Relaxed point defects in La2O2Te (I4/mmm)

Each is one defect in a periodic cell, named by the atoms that it adds and removes. Nearby atoms may have rearranged, and its site needn't be the most stable one. Unless it was free, the lattice is the bulk crystal's, which may come from another functional.

One Te vacancy (La24O24Te11), loosely relaxed in r2SCAN:
59
Lattice="8.2624 -8.2624 0 10.328 2.0656 -6.5783 10.328 2.0656 6.5783" pbc="T T T"
La 16.531 -4.139 -4.494
La 12.387 0.006 -4.492
O 16.517 -6.197 -3.287
O 14.462 -4.129 -3.294
O 18.593 -4.129 -3.279
O 12.396 -2.062 -3.297
O 16.527 -2.069 -3.298
O 10.32 -0.003 -3.279
O 14.456 -0.001 -3.296
O 12.396 2.063 -3.292
La 10.329 -6.197 -2.113
La 14.457 -6.194 -2.103
La 6.191 -2.069 -2.101
La 10.327 -2.07 -2.103
La 14.462 -2.063 -2.105
La 18.595 -2.059 -2.102
La 22.731 -2.058 -2.111
La 10.329 2.064 -2.108
La 14.458 2.067 -2.105
La 18.595 2.07 -2.103
Te 8.257 -4.234 -0.007
Te 12.403 -4.128 -0.011
Te 16.551 -4.137 -0.014
Te 20.686 -4.101 -0.017
Te 24.91 -4.138 -0.005
Te 4.012 0.003 -0.01
Te 8.228 -0.02 -0.013
Te 12.373 0.007 -0.008
Te 16.521 -0.001 -0.001
Te 20.654 0.1 -0.013
La 10.323 -6.202 2.083
La 14.462 -6.199 2.089
La 18.591 -6.195 2.095
La 6.19 -2.071 2.092
La 10.325 -2.07 2.087
La 14.46 -2.064 2.083
La 18.597 -2.057 2.084
La 22.73 -2.058 2.084
La 14.461 2.066 2.085
La 18.591 2.069 2.088
O 12.393 -6.194 3.285
O 16.522 -6.194 3.276
O 10.335 -4.129 3.284
O 14.464 -4.128 3.275
O 18.597 -4.124 3.26
O 22.727 -4.124 3.268
O 8.257 -2.069 3.278
O 12.395 -2.059 3.281
O 16.526 -2.066 3.279
O 20.667 -2.056 3.272
O 6.198 -0.002 3.276
O 10.327 -0.001 3.265
O 14.458 -0.001 3.279
O 18.582 -0.003 3.288
O 12.403 2.068 3.272
O 16.521 2.06 3.292
La 16.53 -4.136 4.473
La 12.387 0.011 4.478
Te 14.464 -2.063 6.565
